Trigonal CaBiSbB2O7 from first principles

CaBiSbB2O7 was modelled from BaSb2B2O7 (R32; itself a constructed crystal) by replacing 50% of the Sb by Bi in an ordered pattern, then replacing Ba by Ca.

How was it computed?
VASP relaxed the cell in HSE06, with PBE PAW potentials (B, O, Ca_sv, Sb_GW, Bi_d), a 520 eV cutoff, Gaussian smearing of 0.02 eV, 25% exact exchange screened at 0.2 1/Å, and energies, forces and stresses corrected to twice the k-points along each axis by r2SCAN's change. A copy was also relaxed with r2SCAN (VASP) and the machine-learned potential MACE-MPA-0.

Computing times, on virtual CPUs of a shared Intel Xeon server
Method | k-points | One run
HSE06 (VASP) | 3×3×3 | 3.9 min on 12 CPUs
r2SCAN (VASP) | 6×6×6 | 5.4 min on 1 CPU
SCAN (VASP) | 6×6×6 | 6.3 min on 1 CPU
TASK (VASP) | 6×6×6 | 9.3 min on 1 CPU
RS-DDH (VASP) | 3×3×3 | 3.1 min on 8 CPUs
MACE-MPA-0 | n/a | under 1 s on 1 CPU
One run is the wall time to compute the 12-atom cell from scratch, at fixed geometry with those k-points, plus any analysis of its bands, orbitals and charges, which differs between methods. One run of RS-DDH (VASP) leaves out the run for its permittivity. Semilocal runs correct the energies, forces and stresses of HSE06 (VASP) for a coarse k-mesh, and a single run's time leaves them out.

Spin-orbit coupling is left out of the properties listed below, though the crystal holds Bi and Sb. The HSE06 k-mesh is coarse, which can put its gap about 0.05 eV off.

Where are the atoms?
The crystal is trigonal (R3). Its primitive cell in extended XYZ format, in Å:
12
Lattice="-2.4767 4.2898 0 2.4767 4.2898 0 2.4767 -1.43 -7.1308" pbc="T T T"
B 2.477 1.43 -5.044
B 0 5.72 -2.009
O 0 5.72 -3.563
O 1.096 1.286 -5.582
O 0.815 4.596 -5.582
O 3.042 2.698 -5.582
O 0.626 4.489 -1.527
O 1.097 1.503 -1.527
O 0.753 6.878 -1.527
Bi 0 2.86 -2.659
Sb 2.477 4.29 -4.575
Ca 2.477 4.29 -0.041

What does the calculation predict?
Band gap (eV): HSE06 gives 3.66, r2SCAN gives 3.02
Formation energy (eV/atom): HSE06 gives −2.108, r2SCAN gives −2.222, MACE-MPA-0 gives −2.195
Volume per atom (Å³): HSE06 gives 12.63, r2SCAN gives 12.64, MACE-MPA-0 gives 13.00
Bulk modulus (GPa): MACE-MPA-0 gives 91

In HSE06 the gap is indirect; the conduction edge is mainly Sb p, Bi p and O p.

What is known of its stability?
At 0 K, MACE-MPA-0 finds no imaginary vibration in a supercell of 48 atoms.